Relaxed structures from a DFT study of interstitial H near the interface of amorphous Al2O3 on amorphous InGaZnO4

They can include metastable forms and reference structures, such as a clean host or a free molecule. Learned potentials proposed many of the starting structures, and made any amorphous part.

A periodic cell (Al52Ga20HIn20O158Zn20, charge -1), relaxed in r2SCAN:
271
Lattice="11 0 0 0 11 0 0 0 25.6374" pbc="T T T"
O 7.575 9.476 0.187
O 0.289 9.905 0.183
Ga 8.295 3.762 0.303
In 2.555 3.927 0.48
O 5.71 7.157 0.646
Zn 6.968 0.256 0.672
Zn 3.559 0.554 0.688
In 3.565 7.493 1.048
In 9.414 9.075 1.022
Ga 5.673 5.267 1.086
O 8.96 5.327 1.105
O 1.383 7.714 1.097
O 5.821 3.204 1.166
In 10.947 6.136 1.187
O 3.819 5.375 1.267
O 3.349 9.792 1.531
O 9.074 2.645 1.565
Zn 10.973 2.868 1.616
O 0.407 0.949 1.687
O 3.046 2.2 1.652
Zn 1.472 9.639 1.803
O 0.942 4.428 2.158
O 5.803 0.282 2.303
O 8.79 10.586 2.41
O 9.637 7.547 2.519
Ga 5.797 2.108 2.586
O 6.374 5.484 2.867
Ga 10.369 0.278 3.033
Zn 8.463 5.804 2.995
O 4.263 7.679 3.052
In 4.293 9.853 3.417
Ga 2.8 2.016 3.454
Zn 8.842 2.846 3.476
O 0.416 9.724 3.467
O 1.045 6.719 3.611
O 7.171 2.037 3.814
O 4.564 2.65 3.891
Ga 1.351 4.875 3.927
Ga 10.744 7.982 3.946
Zn 4.995 4.651 4.036
O 2.917 0.318 4.098
In 7.353 10.891 4.082
O 9.403 4.503 4.234
Zn 2.844 7.131 4.235
In 6.025 7.257 4.239
O 6.064 9.304 4.321
O 10.142 1.47 4.395
O 1.635 3.009 4.449
O 3.201 5.202 4.533
O 7.926 6.777 4.953
Zn 1.616 10.19 5.02
O 2.963 8.819 5.157
O 8.684 10.096 5.51
Ga 5.549 2.336 5.55
Zn 10.917 3.194 5.629
O 6.118 4.098 5.597
O 6.273 0.712 5.843
O 0.829 5.014 5.811
O 10.656 8.173 5.751
In 8.269 4.831 5.979
O 5.092 6.771 6.101
In 9.743 0.655 6.365
In 2.699 4.067 6.353
In 8.627 8.181 6.5
H 4.232 10.931 6.534
O 3.898 2.209 6.592
O 9.296 2.795 6.685
O 0.835 10.814 6.727
Zn 0.253 6.569 6.752
In 3.811 8.118 6.941
O 4.339 10.263 7.232
Zn 2.223 1.165 7.28
O 1.168 2.778 7.266
Zn 5.629 5.382 7.394
O 9.395 6.29 7.355
O 1.707 7.676 7.642
In 6.535 10.805 7.68
O 7.114 8.798 7.834
O 7.359 4.524 7.868
Ga 0.78 9.309 7.881
O 3.963 4.467 7.968
O 8.518 0.52 8.101
In 8.056 2.629 8.48
Ga 4.369 2.698 8.509
O 6.047 1.875 8.555
O 10.128 9.089 8.689
O 3.242 1.151 9.034
Zn 8.525 5.6 9.01
O 4.169 8.383 9.011
In 0.264 3.198 9.089
Ga 3.864 10.264 9.179
O 5.858 6.167 9.283
O 1.952 9.802 9.32
Zn 2.252 7.656 9.622
O 10.957 1.206 9.662
O 9.384 3.857 9.652
In 6.312 8.177 9.672
O 5.652 10.444 9.799
In 9.37 10.927 9.966
O 1.841 3.974 10.097
Zn 1.62 0.477 10.221
Ga 10.009 7.929 10.19
O 8.335 7.088 10.273
O 4.584 3.401 10.363
Ga 4.723 5.285 10.389
O 0.525 6.957 10.444
Zn 6.094 1.312 10.523
O 8.042 1.517 10.563
O 3.236 6.443 10.792
Ga 2.97 3.01 11.269
O 9.824 9.401 11.361
In 9.154 2.833 11.725
In 1.327 5.404 11.662
O 2.217 1.417 11.751
O 3.376 9.371 11.851
Zn 7.572 6.283 11.984
Ga 4.253 7.533 12
O 5.9 8.521 11.986
O 10.95 3.733 12.143
O 5.476 5.941 12.051
O 5.223 1.254 12.239
O 8.145 4.536 12.436
Zn 5.015 10.354 12.364
O 2.914 4.248 12.595
O 10.151 1.147 12.83
Ga 0.977 1.297 13.103
Ga 9.821 8.931 13.14
O 8.319 7.75 13.249
Ga 2.296 9.118 13.347
Zn 4.414 4.938 13.479
O 3.285 7.345 13.53
O 0.574 8.256 13.47
Ga 5.948 2.039 13.699
O 0.649 5.579 13.716
O 7.805 2.19 13.804
Ga 6.708 8.458 13.779
Al 0.004 3.982 13.899
O 1.536 10.763 13.94
O 5.9 3.84 14.052
Al 7.77 4.066 14.09
O 6.272 10.216 14.071
O 1.023 2.626 14.351
O 9.516 9.924 14.637
Al 0.672 6.971 14.704
In 9.319 1.048 14.815
O 9.492 3.858 14.851
O 7.485 5.585 15.064
O 3.138 9.244 15.114
O 5.756 7.625 15.237
Al 3.682 7.523 15.343
O 5.332 1.457 15.389
O 4.16 5.71 15.381
O 10.233 7.229 15.665
Al 1.974 10.447 15.675
Al 6.199 10.938 15.677
O 2.012 6.783 15.786
O 3.091 3.414 15.86
Al 5.856 5.698 15.862
Al 1.415 2.543 16.116
Al 2.505 5.064 16.132
Al 8.66 6.49 16.078
Al 9.854 8.974 16.119
O 7.841 0.291 16.24
O 2.263 1.017 16.313
O 10.553 1.878 16.442
Al 4.614 2.764 16.429
O 0.72 4.274 16.394
O 8.204 8.244 16.379
O 0.501 9.666 16.389
Al 9.863 3.581 16.683
O 5.762 4.102 16.802
O 5.546 9.765 16.804
Al 6.528 8.231 16.942
O 8.088 2.787 17.221
O 8.929 5.13 17.212
O 3.992 7.687 17.307
O 6.66 6.405 17.383
Al 7.302 4.29 17.64
O 2.746 10.176 17.701
Al 7.913 1.142 17.786
O 4.309 1.931 17.94
O 2.618 5.228 17.898
Al 4.213 9.331 17.861
O 1.549 2.545 18.113
Al 1.007 9.585 18.099
Al 2.648 1.057 18.162
Al 2.768 6.897 18.349
O 10.293 3.483 18.53
Al 1.14 4.327 18.499
O 10.184 9.084 18.53
O 1.391 7.95 18.57
O 6.497 0.532 18.654
Al 10.9 1.79 18.704
O 6.763 8.511 18.722
O 9.338 0.802 18.761
O 0.104 5.753 18.831
O 0.871 0.192 18.857
Al 9.466 5.037 19.217
Al 7.212 6.791 19.152
O 7.475 4.727 19.341
O 8.945 6.83 19.343
Al 10.701 7.426 19.26
Al 5.127 1.505 19.482
O 4.568 9.348 19.639
Al 9.489 10.286 19.656
Al 6.395 9.97 19.803
O 3.351 0.875 19.899
O 3.473 6.766 19.964
O 1.839 4.272 20.3
O 5.957 6.386 20.346
O 0.437 1.896 20.491
O 5.997 2.795 20.45
O 8.005 10.178 20.521
Al 0.98 0.183 20.741
Al 6.155 4.617 20.781
Al 4.86 7.761 20.755
O 2.072 9.743 20.838
O 5.581 0.346 20.885
O 9.785 4.701 20.941
Al 2.944 5.465 21.024
O 0.124 7.455 20.983
Al 3.763 10.453 20.961
O 10.453 10.341 21.086
Al 1.305 3.029 21.445
O 6.219 8.771 21.461
O 4.371 4.559 21.602
Al 6.601 1.653 21.822
Al 0.077 5.771 21.81
Al 1.675 8.16 21.763
O 3.633 8.276 22.005
Al 7.598 9.615 22.147
O 8.267 2.335 22.238
O 1.851 6.282 22.15
O 7.188 4.851 22.293
Al 8.871 4.196 22.381
O 2.692 2.454 22.464
O 1.016 0.427 22.55
O 0.468 3.996 22.633
O 3.877 10.936 22.759
Al 4.139 3.369 22.899
Al 10.612 10.22 22.878
O 6.984 0.095 23.012
O 9.062 9.066 22.993
O 5.612 2.409 23.113
O 9.79 5.934 23.076
Al 2.481 0.865 23.302
O 0.762 8.825 23.255
O 5.023 6.42 23.564
Al 4.15 7.893 23.625
Al 6.575 5.744 23.707
Al 9.275 7.447 23.759
Al 5.35 10.812 23.753
Al 8.709 1.727 23.864
O 9.996 0.53 24.166
O 9.313 3.547 24.183
O 7.576 7.149 24.184
O 5.36 9.103 24.248
Al 0.097 3.951 24.321
O 4.045 3.463 24.665
O 2.824 8.02 24.736
O 2.167 0.56 24.962
Al 5.708 2.638 25.012
Al 1.042 8.369 24.992
O 6.685 4.586 25.086
O 5.194 0.811 25.216
O 7.499 1.95 25.16
O 0.979 5.162 25.213
O 10.261 7.648 25.217
Al 6.561 8.206 25.204
O 0.583 2.58 25.312
Al 0.452 0.741 25.471

A periodic cell (Al52Ga20HIn20O158Zn20, charge +1), relaxed in r2SCAN:
271
Lattice="11 0 0 0 11 0 0 0 25.6374" pbc="T T T"
O 7.577 9.452 0.221
O 0.298 9.893 0.239
Ga 8.309 3.777 0.298
In 2.582 3.913 0.478
Zn 6.976 0.247 0.601
Zn 3.562 0.496 0.666
O 5.708 7.17 0.685
In 9.421 9.041 1.036
O 5.839 3.209 1.139
Ga 5.694 5.277 1.08
O 8.975 5.335 1.138
In 3.569 7.465 1.079
In 10.958 6.119 1.225
O 1.385 7.689 1.156
O 3.838 5.349 1.309
O 3.125 2.178 1.639
O 9.088 2.646 1.552
Zn 10.985 2.874 1.605
O 3.357 9.755 1.557
O 0.453 0.963 1.713
Zn 1.478 9.606 1.844
O 0.951 4.409 2.228
O 5.842 0.228 2.298
O 8.833 10.595 2.389
Ga 5.752 2.065 2.499
O 9.671 7.564 2.597
O 6.382 5.5 2.875
Ga 10.409 0.27 3.03
Zn 8.477 5.811 3.015
O 4.258 7.629 3.113
Ga 2.863 2.004 3.428
Zn 8.841 2.86 3.443
O 0.45 9.739 3.53
In 4.26 9.795 3.452
O 7.147 2.033 3.742
O 1.028 6.687 3.767
O 4.625 2.639 3.879
Zn 4.972 4.644 3.995
Ga 1.328 4.827 3.999
Ga 10.78 8.022 4.03
In 7.371 10.802 3.973
O 2.964 0.321 4.074
O 9.392 4.497 4.228
Zn 2.855 7.072 4.324
In 6.049 7.243 4.251
O 10.115 1.463 4.385
O 6.015 9.314 4.423
O 1.691 2.909 4.5
O 3.189 5.122 4.592
O 7.941 6.768 4.984
O 2.897 8.831 5.145
Zn 1.67 10.342 5.079
O 8.754 9.892 5.321
Ga 5.934 2.34 5.365
O 6.224 4.149 5.519
Zn 10.976 2.992 5.716
O 6.867 0.854 5.909
O 0.82 4.822 5.872
O 10.716 8.114 5.884
In 8.318 4.799 5.99
O 5.08 6.768 6.093
In 9.503 0.577 6.239
In 2.71 3.787 6.318
H 4.129 1.063 6.483
O 4.285 2.038 6.498
In 8.644 8.11 6.532
O 9.295 2.722 6.675
O 0.598 10.735 6.655
Zn 0.289 6.4 6.76
In 3.946 8.287 6.861
O 4.441 10.359 7.147
Zn 5.615 5.324 7.335
O 1.215 2.601 7.374
O 9.411 6.204 7.371
O 1.751 7.551 7.57
Ga 0.672 9.086 7.589
In 6.511 10.745 7.617
O 4.025 4.251 7.829
O 7.11 8.73 7.795
O 7.353 4.442 7.864
Zn 1.609 0.81 8.047
O 8.573 0.406 8.105
In 8.089 2.542 8.461
Ga 4.465 2.582 8.547
O 6.133 1.774 8.642
O 10.126 8.986 8.626
Zn 8.49 5.521 9.018
O 4.14 8.364 8.981
O 1.955 9.887 8.976
Ga 3.941 10.285 8.958
O 3.345 1.139 9.109
In 0.313 3.117 9.241
O 5.845 6.133 9.24
Zn 2.298 7.583 9.485
O 9.402 3.759 9.631
In 6.253 8.149 9.628
O 0.285 1.026 9.658
O 5.736 10.322 9.746
In 9.568 10.891 9.881
O 1.894 4.021 10.064
Ga 10.018 7.871 10.14
O 8.336 7.044 10.242
O 4.611 3.405 10.342
Ga 4.766 5.247 10.397
O 0.561 6.944 10.375
Zn 6.25 1.098 10.547
O 8.185 1.393 10.539
Zn 1.923 10.978 10.645
O 3.267 6.429 10.749
Ga 2.998 3.005 11.227
O 9.851 9.37 11.284
In 1.336 5.413 11.634
O 2.205 1.475 11.779
In 9.114 2.777 11.782
O 3.062 9.676 11.759
Zn 7.607 6.29 12.002
Ga 4.272 7.373 12.023
O 5.707 8.562 11.982
O 10.936 3.721 12.081
O 5.503 5.899 12.06
O 5.254 1.233 12.175
O 8.136 4.529 12.404
Zn 4.827 10.373 12.377
O 2.931 4.273 12.539
O 10.162 1.141 12.82
Ga 0.973 1.354 13.128
O 8.225 7.84 13.146
Ga 9.774 8.97 13.085
Ga 2.207 9.18 13.348
O 0.51 8.282 13.428
Zn 4.395 4.831 13.533
O 3.224 7.474 13.464
O 0.596 5.612 13.634
Ga 5.961 1.993 13.668
O 7.819 2.184 13.735
Al 10.966 4.013 13.849
Ga 6.628 8.516 13.758
O 5.908 3.794 14.016
O 6.183 10.266 14.047
O 1.453 10.809 13.983
Al 7.747 4.086 14.072
O 1.022 2.704 14.332
O 9.463 9.94 14.583
Al 0.617 6.986 14.655
In 9.312 1.056 14.814
O 9.463 3.885 14.812
O 7.444 5.629 15.012
O 3.095 9.289 15.091
O 5.717 7.678 15.214
O 4.143 5.759 15.32
Al 3.642 7.572 15.323
O 5.312 1.486 15.367
O 10.176 7.242 15.605
O 1.977 6.804 15.708
Al 1.943 10.481 15.71
Al 6.159 10.964 15.677
O 3.081 3.463 15.834
Al 5.832 5.762 15.857
Al 1.394 2.586 16.103
Al 2.466 5.102 16.117
Al 8.606 6.516 16.076
Al 9.821 8.992 16.057
O 7.813 0.303 16.218
O 2.251 1.067 16.302
O 10.536 1.911 16.39
Al 4.599 2.8 16.413
O 0.694 4.311 16.375
O 8.18 8.287 16.356
O 0.446 9.693 16.389
Al 9.846 3.607 16.663
O 5.746 4.152 16.769
O 5.509 9.793 16.804
Al 6.517 8.285 16.948
O 8.065 2.793 17.189
O 8.896 5.144 17.18
O 3.948 7.711 17.282
O 6.656 6.461 17.353
Al 7.285 4.29 17.626
O 2.705 10.2 17.665
Al 7.901 1.152 17.773
O 4.301 1.971 17.926
O 2.591 5.266 17.877
Al 4.172 9.353 17.859
O 1.523 2.578 18.104
Al 0.958 9.605 18.105
Al 2.631 1.095 18.153
Al 2.751 6.923 18.361
O 10.265 3.502 18.514
Al 1.125 4.356 18.504
O 6.484 0.551 18.644
O 1.374 7.973 18.566
O 10.175 9.103 18.575
Al 10.886 1.819 18.733
O 6.753 8.541 18.722
O 9.328 0.823 18.753
O 0.084 5.773 18.832
O 0.86 0.219 18.864
Al 7.197 6.816 19.147
Al 9.448 5.054 19.221
O 7.456 4.748 19.321
O 8.929 6.844 19.34
Al 10.685 7.447 19.275
Al 5.121 1.533 19.471
O 4.545 9.365 19.634
Al 9.474 10.314 19.67
Al 6.379 9.994 19.805
O 3.346 0.901 19.877
O 3.462 6.783 19.966
O 1.834 4.292 20.299
O 5.948 6.407 20.345
O 5.998 2.813 20.45
O 0.428 1.917 20.503
O 7.988 10.207 20.528
Al 0.965 0.198 20.751
Al 6.15 4.636 20.778
Al 4.846 7.781 20.76
O 5.567 0.369 20.879
O 9.78 4.714 20.944
O 2.069 9.765 20.854
Al 3.755 10.49 20.948
Al 2.937 5.483 21.032
O 0.119 7.469 20.997
O 10.437 10.365 21.103
Al 1.306 3.048 21.45
O 6.202 8.793 21.464
O 4.369 4.581 21.607
Al 6.605 1.664 21.818
Al 0.072 5.784 21.817
Al 1.672 8.172 21.778
O 3.619 8.259 22.027
Al 7.595 9.62 22.147
O 1.842 6.288 22.165
O 8.275 2.344 22.252
O 7.189 4.861 22.293
Al 8.874 4.204 22.386
O 2.691 2.463 22.47
O 1.002 0.444 22.563
O 0.464 4.005 22.644
O 3.869 10.944 22.754
Al 4.141 3.379 22.892
Al 10.609 10.225 22.889
O 6.978 0.098 23.014
O 9.059 9.072 23.005
O 5.616 2.419 23.111
O 9.789 5.937 23.091
Al 2.475 0.871 23.303
O 0.76 8.834 23.283
O 5.025 6.422 23.621
Al 4.136 7.887 23.647
Al 6.584 5.754 23.707
Al 5.343 10.806 23.736
Al 9.279 7.454 23.77
Al 8.723 1.73 23.87
O 10.002 0.525 24.202
O 9.326 3.548 24.207
O 7.579 7.157 24.199
Al 0.111 3.948 24.333
O 5.346 9.106 24.266
O 4.057 3.47 24.663
O 2.817 8.003 24.777
O 2.169 0.535 24.965
Al 5.714 2.634 24.991
Al 1.043 8.362 25.018
O 6.715 4.611 25.1
O 5.198 0.804 25.214
O 7.502 1.947 25.157
O 10.268 7.636 25.241
Al 6.549 8.201 25.211
O 0.612 2.574 25.325
O 0.988 5.143 25.261
Al 0.462 0.729 25.486

A periodic cell (Al52Ga20HIn20O158Zn20, charge +1), relaxed in r2SCAN:
271
Lattice="11 0 0 0 11 0 0 0 25.6374" pbc="T T T"
Ga 8.316 3.719 0.31
O 7.588 9.459 0.265
O 0.289 9.908 0.253
In 2.583 3.946 0.498
Zn 6.923 0.221 0.666
Zn 3.531 0.54 0.653
O 5.734 7.171 0.684
Ga 5.707 5.278 1.077
O 8.991 5.3 1.077
In 10.969 6.129 1.137
In 3.607 7.506 1.068
O 1.419 7.706 1.126
In 9.437 9.073 1.073
O 5.856 3.17 1.198
O 3.856 5.38 1.341
O 3.086 2.189 1.631
O 9.085 2.634 1.622
Zn 10.992 2.878 1.636
O 3.379 9.799 1.571
O 0.433 0.959 1.753
Zn 1.497 9.626 1.83
O 0.933 4.462 2.174
O 5.909 0.205 2.448
O 9.685 7.501 2.533
Ga 5.859 2.061 2.601
O 8.87 10.539 2.557
O 6.418 5.491 2.87
Zn 8.489 5.772 2.929
Ga 10.45 0.288 3.138
O 4.41 7.75 3.096
Ga 2.855 1.999 3.423
Zn 8.913 2.863 3.525
O 0.465 9.696 3.501
In 4.307 9.896 3.457
O 1.143 6.716 3.698
O 7.203 2.098 3.872
O 4.621 2.612 3.889
Zn 4.998 4.595 3.955
Ga 1.365 4.863 3.956
Ga 10.793 7.941 3.955
O 2.931 0.331 4.141
In 7.566 0.006 4.217
O 9.359 4.555 4.26
Zn 2.957 7.11 4.278
In 6.046 7.17 4.307
O 1.656 2.986 4.352
O 10.098 1.431 4.533
O 3.241 5.168 4.541
O 6.119 9.366 4.574
O 7.935 6.905 5.041
Zn 1.653 10.131 5.04
O 3.065 8.828 5.132
Ga 5.703 2.373 5.537
O 6.164 4.188 5.547
H 5.995 9.494 5.527
Zn 0.112 2.892 5.642
O 10.687 8.09 5.746
O 8.8 10.119 5.67
O 6.496 0.783 5.946
O 0.847 4.876 5.861
In 8.289 4.974 5.973
O 5.06 6.812 6.14
In 2.775 4.012 6.351
O 4.109 2.295 6.574
Zn 0.307 6.499 6.719
In 8.735 8.231 6.675
O 0.908 10.705 6.736
In 9.857 0.509 6.783
In 3.861 8.239 7.006
Zn 2.738 0.878 7.091
O 9.695 2.627 7.052
O 1.472 2.5 7.16
O 4.173 10.346 7.341
Zn 5.636 5.358 7.382
O 9.432 6.252 7.375
O 1.786 7.621 7.603
O 6.975 8.804 7.75
O 7.424 4.448 7.807
In 6.4 10.863 7.809
Ga 0.837 9.227 7.877
O 3.96 4.494 8.007
O 8.427 0.424 8.374
Ga 4.351 2.709 8.534
O 10.121 8.907 8.464
O 6.036 1.914 8.623
In 8.064 2.588 8.557
In 0.243 3.074 8.778
Zn 8.541 5.543 9.023
O 3.303 1.149 9.09
O 4.188 8.302 9.111
O 10.911 1.056 9.321
O 5.894 6.095 9.262
O 1.932 9.728 9.345
Ga 3.861 10.195 9.252
Zn 2.216 7.585 9.616
In 6.303 8.134 9.644
O 9.462 3.861 9.651
O 5.664 10.422 9.88
Zn 1.6 0.529 10.014
O 1.667 3.909 10.014
Ga 9.962 7.944 10.072
O 8.287 7.102 10.196
Ga 4.668 5.274 10.338
In 9.366 0.214 10.414
O 4.505 3.399 10.375
O 0.445 6.934 10.379
Zn 5.99 1.396 10.567
O 7.926 1.742 10.645
O 3.165 6.375 10.777
Ga 2.844 3.008 11.198
O 9.734 9.37 11.268
O 2.127 1.386 11.621
In 1.185 5.34 11.613
In 9.15 3.039 11.718
O 3.396 9.353 11.787
O 5.407 5.91 12.009
Zn 7.48 6.368 11.969
Ga 4.216 7.499 11.962
O 5.907 8.454 11.966
O 5.169 1.228 12.266
O 10.977 3.651 12.29
Zn 5.031 10.319 12.33
O 10.076 1.006 12.425
O 8.114 4.658 12.445
O 2.802 4.202 12.569
Ga 0.869 1.242 12.933
Ga 9.798 8.942 13.077
O 8.298 7.787 13.225
Ga 2.285 9.123 13.278
Zn 4.342 4.872 13.43
O 0.537 8.282 13.389
O 3.241 7.366 13.489
O 0.537 5.623 13.629
Ga 5.946 2.023 13.689
O 7.815 2.199 13.727
Ga 6.683 8.458 13.79
O 1.492 10.753 13.837
O 5.878 3.829 14.004
Al 0.046 3.998 14.094
Al 7.726 4.101 14.074
O 6.252 10.216 14.058
O 0.773 2.37 14.343
O 9.509 10.003 14.547
Al 0.63 6.999 14.632
In 9.31 1.116 14.786
O 9.4 3.812 14.856
O 7.442 5.614 15.049
O 3.086 9.254 15.075
O 5.715 7.63 15.226
O 4.113 5.706 15.322
Al 3.623 7.527 15.308
O 5.332 1.468 15.381
O 10.189 7.276 15.593
Al 1.908 10.46 15.584
O 1.96 6.782 15.721
Al 6.182 10.941 15.673
O 3.048 3.391 15.775
Al 5.805 5.729 15.838
O 0.666 4.255 15.988
Al 8.632 6.521 16.048
Al 9.812 9.021 16.03
Al 1.376 2.506 16.063
Al 2.442 5.05 16.05
O 7.83 0.326 16.217
O 2.228 0.995 16.287
O 8.168 8.288 16.329
Al 4.58 2.777 16.398
O 0.451 9.696 16.35
O 10.495 1.882 16.512
Al 9.774 3.581 16.679
O 5.72 4.131 16.773
O 5.519 9.767 16.796
Al 6.506 8.244 16.939
O 8.047 2.83 17.243
O 8.918 5.169 17.191
O 3.943 7.675 17.278
O 6.645 6.416 17.373
Al 7.257 4.351 17.625
O 2.723 10.181 17.712
Al 7.886 1.167 17.777
O 2.499 5.211 17.825
Al 4.175 9.32 17.846
O 4.278 1.956 17.918
O 1.526 2.594 18.035
Al 2.623 1.06 18.133
Al 0.978 9.6 18.063
Al 2.718 6.877 18.319
O 10.312 3.535 18.491
O 1.366 7.962 18.545
O 6.469 0.55 18.642
Al 10.868 1.8 18.628
O 10.181 9.112 18.554
Al 1.156 4.309 18.655
O 6.746 8.52 18.717
O 0.856 0.22 18.822
O 9.302 0.832 18.769
O 0.124 5.759 18.903
Al 9.455 5.065 19.214
Al 7.203 6.807 19.156
O 7.461 4.76 19.335
O 8.942 6.851 19.33
Al 10.696 7.458 19.273
Al 5.104 1.535 19.464
O 4.547 9.355 19.633
Al 9.47 10.313 19.655
Al 6.374 9.988 19.791
O 3.328 0.911 19.886
O 3.453 6.739 19.93
O 1.893 4.239 20.344
O 0.443 1.931 20.436
O 5.948 6.404 20.358
O 5.98 2.817 20.458
O 7.984 10.187 20.515
Al 0.967 0.21 20.708
Al 4.836 7.776 20.732
Al 6.155 4.638 20.794
O 5.559 0.368 20.879
O 9.765 4.72 20.942
O 2.07 9.771 20.857
Al 3.755 10.495 20.939
O 0.106 7.492 21.004
Al 2.954 5.481 21.059
O 10.44 10.376 21.083
Al 1.304 2.997 21.476
O 6.189 8.79 21.469
O 4.383 4.588 21.654
Al 6.593 1.665 21.814
Al 0.054 5.791 21.807
Al 1.667 8.178 21.771
O 3.613 8.22 22.011
Al 7.591 9.614 22.138
O 8.263 2.337 22.248
O 1.82 6.279 22.154
O 7.192 4.852 22.313
Al 8.879 4.185 22.389
O 0.993 0.487 22.527
O 2.699 2.461 22.508
O 0.429 3.966 22.632
O 3.87 10.926 22.765
Al 4.149 3.375 22.927
Al 10.61 10.242 22.867
O 6.994 0.103 23.016
O 9.059 9.072 22.996
O 5.611 2.388 23.141
O 9.798 5.934 23.101
Al 2.468 0.853 23.298
O 0.775 8.867 23.278
Al 4.163 7.903 23.634
Al 6.592 5.744 23.728
O 5.039 6.43 23.656
Al 5.355 10.82 23.741
Al 9.29 7.458 23.768
Al 8.698 1.7 23.863
O 9.999 0.517 24.194
O 9.314 3.526 24.208
O 7.598 7.146 24.216
Al 0.103 3.924 24.326
O 5.381 9.115 24.263
O 4.071 3.469 24.701
O 2.848 8.053 24.767
O 2.139 0.524 24.957
Al 5.721 2.631 25.034
Al 1.063 8.396 25.008
O 6.694 4.58 25.119
O 7.51 1.931 25.189
O 1.017 5.135 25.203
O 10.286 7.661 25.234
Al 6.575 8.206 25.214
O 5.209 0.786 25.252
O 0.578 2.567 25.351
Al 0.438 0.738 25.505
